Relaxed structures from a DFT study of CH3CH2CH2C adsorbed on Ru(10-11)

They can include metastable forms and reference structures, such as a clean host or a free molecule. Learned potentials proposed many of the starting structures, and made any amorphous part.

A slab (C4H7Ru56), relaxed in rev-vdW-DF2 with the first 28 atoms held:
67
Lattice="9.7555 0 0 -4.8777 9.4871 0 0 0 25" pbc="T T F"
Ru 3.493 0 6
Ru 8.371 1.355 6
Ru 3.493 2.711 6
Ru -1.385 4.066 6
Ru 3.493 5.421 6
Ru -1.385 6.777 6
Ru 3.493 8.132 6
Ru 0.866 0 6.343
Ru 5.743 1.355 6.343
Ru 0.866 2.711 6.343
Ru 5.744 4.066 6.343
Ru 0.866 5.421 6.343
Ru 5.744 6.777 6.343
Ru 0.866 8.132 6.343
Ru 7.241 0 8.058
Ru 2.363 1.355 8.058
Ru 7.241 2.711 8.058
Ru 2.363 4.066 8.058
Ru -2.515 5.421 8.058
Ru 2.363 6.777 8.058
Ru -2.515 8.132 8.058
Ru 4.614 0 8.401
Ru -0.264 1.355 8.401
Ru 4.614 2.711 8.401
Ru -0.264 4.066 8.401
Ru 4.614 5.421 8.401
Ru -0.264 6.777 8.401
Ru 4.614 8.132 8.401
Ru 6.109 1.359 10.13
Ru 1.226 2.721 10.146
Ru 1.225 5.424 10.145
Ru 6.105 6.789 10.13
Ru 1.218 0.011 10.154
Ru 6.11 4.072 10.161
Ru 1.215 8.137 10.156
Ru 3.478 1.366 10.497
Ru 8.351 2.712 10.482
Ru 3.48 4.07 10.456
Ru -1.406 5.432 10.484
Ru 3.474 6.776 10.497
Ru -1.406 8.147 10.486
Ru 3.472 9.485 10.49
Ru 5.005 0.002 12.145
Ru 0.126 1.369 12.146
Ru 0.132 4.07 12.135
Ru 0.12 6.777 12.15
Ru 5.003 8.146 12.144
Ru 4.996 2.751 12.199
Ru 5.003 5.402 12.188
Ru 2.334 0.002 12.429
Ru 7.195 1.367 12.418
Ru 7.266 4.075 12.448
Ru -2.56 6.783 12.418
Ru 2.331 8.136 12.426
Ru 2.358 2.697 12.467
Ru 2.356 5.44 12.463
C 3.738 4.074 13.353
H 6.563 3.799 14.625
C 3.72 4.14 14.88
H 5.068 5.832 14.993
H 2.78 4.644 15.183
H 3.654 3.115 15.294
C 4.897 4.887 15.541
C 6.192 4.093 15.635
H 6.99 4.676 16.117
H 6.057 3.151 16.189
H 4.582 5.173 16.559

A slab (C4H7Ru56), relaxed in rev-vdW-DF2 with the first 28 atoms held:
67
Lattice="9.7555 0 0 -4.8777 9.4871 0 0 0 25" pbc="T T F"
Ru 3.493 0 6
Ru 8.371 1.355 6
Ru 3.493 2.711 6
Ru -1.385 4.066 6
Ru 3.493 5.421 6
Ru -1.385 6.777 6
Ru 3.493 8.132 6
Ru 0.866 0 6.343
Ru 5.743 1.355 6.343
Ru 0.866 2.711 6.343
Ru 5.744 4.066 6.343
Ru 0.866 5.421 6.343
Ru 5.744 6.777 6.343
Ru 0.866 8.132 6.343
Ru 7.241 0 8.058
Ru 2.363 1.355 8.058
Ru 7.241 2.711 8.058
Ru 2.363 4.066 8.058
Ru -2.515 5.421 8.058
Ru 2.363 6.777 8.058
Ru -2.515 8.132 8.058
Ru 4.614 0 8.401
Ru -0.264 1.355 8.401
Ru 4.614 2.711 8.401
Ru -0.264 4.066 8.401
Ru 4.614 5.421 8.401
Ru -0.264 6.777 8.401
Ru 4.614 8.132 8.401
Ru 6.109 1.36 10.133
Ru 1.226 2.722 10.146
Ru 1.227 5.423 10.144
Ru 6.104 6.787 10.132
Ru 1.217 0.011 10.15
Ru 6.11 4.071 10.16
Ru 1.214 8.138 10.155
Ru 3.477 1.365 10.5
Ru 8.355 2.712 10.478
Ru 3.475 4.066 10.464
Ru -1.402 5.435 10.478
Ru 3.473 6.776 10.496
Ru -1.407 8.15 10.486
Ru 3.473 9.482 10.489
Ru 5.009 0.006 12.145
Ru 0.12 1.365 12.139
Ru 0.127 4.071 12.133
Ru 0.117 6.78 12.147
Ru 5.002 8.142 12.143
Ru 5.012 2.751 12.203
Ru 5.013 5.401 12.193
Ru 7.202 1.372 12.424
Ru 7.269 4.075 12.434
Ru -2.556 6.776 12.421
Ru 2.331 8.138 12.425
Ru -2.547 9.476 12.421
Ru 2.364 2.699 12.495
Ru 2.351 5.45 12.46
C 3.732 4.09 13.34
H 2.228 1.945 14.565
C 3.851 4.264 14.855
H 4.781 4.823 15.064
H 3.022 4.912 15.21
H 4.634 2.294 15.268
C 2.497 2.249 15.612
C 3.841 2.957 15.656
H 1.678 2.889 15.975
H 2.499 1.311 16.185
H 4.099 3.191 16.703

A slab (C4H7Ru56), relaxed in rev-vdW-DF2 with the first 28 atoms held:
67
Lattice="9.7555 0 0 -4.8777 9.4871 0 0 0 25" pbc="T T F"
Ru 3.493 0 6
Ru 8.371 1.355 6
Ru 3.493 2.711 6
Ru -1.385 4.066 6
Ru 3.493 5.421 6
Ru -1.385 6.777 6
Ru 3.493 8.132 6
Ru 0.866 0 6.343
Ru 5.743 1.355 6.343
Ru 0.866 2.711 6.343
Ru 5.744 4.066 6.343
Ru 0.866 5.421 6.343
Ru 5.744 6.777 6.343
Ru 0.866 8.132 6.343
Ru 7.241 0 8.058
Ru 2.363 1.355 8.058
Ru 7.241 2.711 8.058
Ru 2.363 4.066 8.058
Ru -2.515 5.421 8.058
Ru 2.363 6.777 8.058
Ru -2.515 8.132 8.058
Ru 4.614 0 8.401
Ru -0.264 1.355 8.401
Ru 4.614 2.711 8.401
Ru -0.264 4.066 8.401
Ru 4.614 5.421 8.401
Ru -0.264 6.777 8.401
Ru 4.614 8.132 8.401
Ru 1.23 2.714 10.133
Ru 6.106 4.076 10.148
Ru 6.102 6.78 10.141
Ru 1.228 8.142 10.133
Ru 1.215 0.005 10.155
Ru 6.095 1.366 10.155
Ru 1.232 5.428 10.162
Ru 8.349 0.016 10.488
Ru 3.473 1.35 10.488
Ru 8.355 2.719 10.496
Ru 3.474 4.066 10.479
Ru -1.4 5.427 10.457
Ru 3.476 6.788 10.48
Ru -1.402 8.129 10.497
Ru 5.004 0.011 12.144
Ru 0.127 1.359 12.146
Ru 4.996 2.722 12.145
Ru 5.005 5.426 12.134
Ru 4.997 8.133 12.148
Ru 0.133 4.102 12.196
Ru 0.126 6.75 12.2
Ru 2.331 0.006 12.424
Ru 7.209 1.359 12.429
Ru 2.322 2.726 12.422
Ru 2.389 5.43 12.435
Ru 2.318 8.129 12.424
Ru 7.234 4.053 12.464
Ru -2.528 6.804 12.461
C -1.153 5.419 13.335
C -1.105 5.334 14.854
H -1.888 4.626 15.2
H -0.141 4.893 15.168
H -2.264 7.131 15.204
H -0.515 7.376 15.232
C -1.312 6.685 15.556
C -1.327 6.553 17.076
H -2.141 5.894 17.41
H -0.379 6.129 17.442
H -1.465 7.532 17.557

A slab (C4H7Ru56), relaxed in rev-vdW-DF2 with the first 28 atoms held:
67
Lattice="9.7555 0 0 -4.8777 9.4871 0 0 0 25" pbc="T T F"
Ru 3.493 0 6
Ru 8.371 1.355 6
Ru 3.493 2.711 6
Ru -1.385 4.066 6
Ru 3.493 5.421 6
Ru -1.385 6.777 6
Ru 3.493 8.132 6
Ru 0.866 0 6.343
Ru 5.743 1.355 6.343
Ru 0.866 2.711 6.343
Ru 5.744 4.066 6.343
Ru 0.866 5.421 6.343
Ru 5.744 6.777 6.343
Ru 0.866 8.132 6.343
Ru 7.241 0 8.058
Ru 2.363 1.355 8.058
Ru 7.241 2.711 8.058
Ru 2.363 4.066 8.058
Ru -2.515 5.421 8.058
Ru 2.363 6.777 8.058
Ru -2.515 8.132 8.058
Ru 4.614 0 8.401
Ru -0.264 1.355 8.401
Ru 4.614 2.711 8.401
Ru -0.264 4.066 8.401
Ru 4.614 5.421 8.401
Ru -0.264 6.777 8.401
Ru 4.614 8.132 8.401
Ru 1.224 0.004 10.139
Ru 6.106 1.365 10.132
Ru 1.23 5.424 10.133
Ru 1.216 2.716 10.154
Ru 6.095 4.077 10.155
Ru 6.109 6.788 10.15
Ru 1.232 8.141 10.163
Ru 8.353 0.011 10.479
Ru 3.476 1.352 10.499
Ru 8.348 2.727 10.487
Ru 3.473 4.061 10.487
Ru -1.4 5.429 10.495
Ru 3.474 6.777 10.478
Ru -1.4 8.14 10.458
Ru 0.118 1.357 12.146
Ru 5.004 2.725 12.143
Ru 0.127 4.069 12.145
Ru 4.995 5.432 12.145
Ru 5.004 8.136 12.134
Ru 0.137 6.81 12.195
Ru 0.121 9.457 12.213
Ru 7.197 1.352 12.421
Ru 2.329 2.718 12.423
Ru 7.209 4.068 12.428
Ru 2.323 5.435 12.423
Ru 2.39 8.141 12.436
Ru 2.343 0.028 12.461
Ru -2.521 6.765 12.462
C -1.153 8.129 13.335
H 4.794 1.08 14.777
C -1.186 7.975 14.852
H 2.403 0.22 15.081
H -1.898 7.157 15.096
H -0.201 7.627 15.215
C -1.611 9.248 15.609
C 4.39 0.778 15.761
H 5.223 0.36 16.347
H 4.039 1.692 16.263
H -1.99 8.956 16.602
